Relaxed structures from a DFT study of the gas-phase ligand exchange MoOCl4 + Al(C2H5)3 → MoO(C2H5)Cl3 + Al(C2H5)2Cl

They can include metastable forms and fragments. Learned potentials proposed many of the starting structures.

A free molecule (2 C, 3 Cl, 5 H, 1 Mo and 1 O atoms, singlet), relaxed in ωB97X-D3(BJ):
12
pbc="F F F"
Mo -0.798 -0.773 1.03
C -0.358 0.659 -0.528
H -1.03 0.429 -1.366
H -0.614 1.649 -0.13
C 1.109 0.569 -0.933
H 1.326 1.3 -1.729
H 1.779 0.793 -0.089
H 1.363 -0.428 -1.325
Cl -0.904 -2.146 -0.785
Cl 0.372 -2.343 2.18
Cl 0.139 0.88 2.288
O -2.385 -0.588 1.388

The products' complex (1 Al, 6 C, 4 Cl, 15 H, 1 Mo and 1 O atoms, singlet), relaxed in ωB97X-D3(BJ):
28
pbc="F F F"
Mo 2.467 0.279 0.77
Cl 3.514 -1.197 2.11
Cl 0.66 1.684 -0.35
Cl 1.993 1.824 2.376
Cl 0.258 -0.972 1.597
O 3.719 1.012 0.018
Al -1.068 0.304 0.291
C 1.994 -0.76 -0.994
H 1.002 -1.221 -0.962
H 2.74 -1.501 -0.604
C 2.369 -0.239 -2.361
H 3.377 0.197 -2.375
H 1.649 0.524 -2.689
H 2.333 -1.065 -3.091
C -2.308 1.324 1.39
H -3.082 0.619 1.749
H -2.85 2.026 0.728
C -1.694 2.081 2.575
H -0.96 2.83 2.237
H -2.453 2.613 3.174
H -1.157 1.4 3.255
C -1.609 -0.735 -1.282
H -2.557 -0.29 -1.639
H -0.899 -0.594 -2.116
C -1.819 -2.234 -1.013
H -2.539 -2.404 -0.195
H -0.882 -2.729 -0.705
H -2.199 -2.775 -1.896

An intermediate (1 Al, 6 C, 4 Cl, 15 H, 1 Mo and 1 O atoms, singlet), relaxed in ωB97X-D3(BJ):
28
pbc="F F F"
Mo -1.86 -1.76 1.275
Cl -1.578 -0.071 2.743
Cl -1.363 -3.345 2.808
Cl -1.392 -3.122 -0.465
Cl -2.263 -0.025 -0.454
O -3.489 -1.888 1.316
Al -0.007 0.36 -0.224
C 0.11 2.131 0.618
H -0.14 2.13 1.691
H 1.171 2.441 0.564
C -0.753 3.168 -0.12
H -0.618 4.19 0.274
H -1.827 2.931 -0.041
H -0.513 3.206 -1.196
C 0.752 0.186 -2.023
H 1.847 0.336 -1.95
H 0.39 1.061 -2.596
C 0.454 -1.099 -2.806
H -0.631 -1.266 -2.912
H 0.881 -1.087 -3.824
H 0.862 -1.99 -2.3
C 0.65 -1.261 0.879
H 0.364 -2.076 1.564
H 1.092 -1.81 0.031
C 1.746 -0.485 1.64
H 2.505 -1.172 2.047
H 2.282 0.225 0.989
H 1.326 0.095 2.475
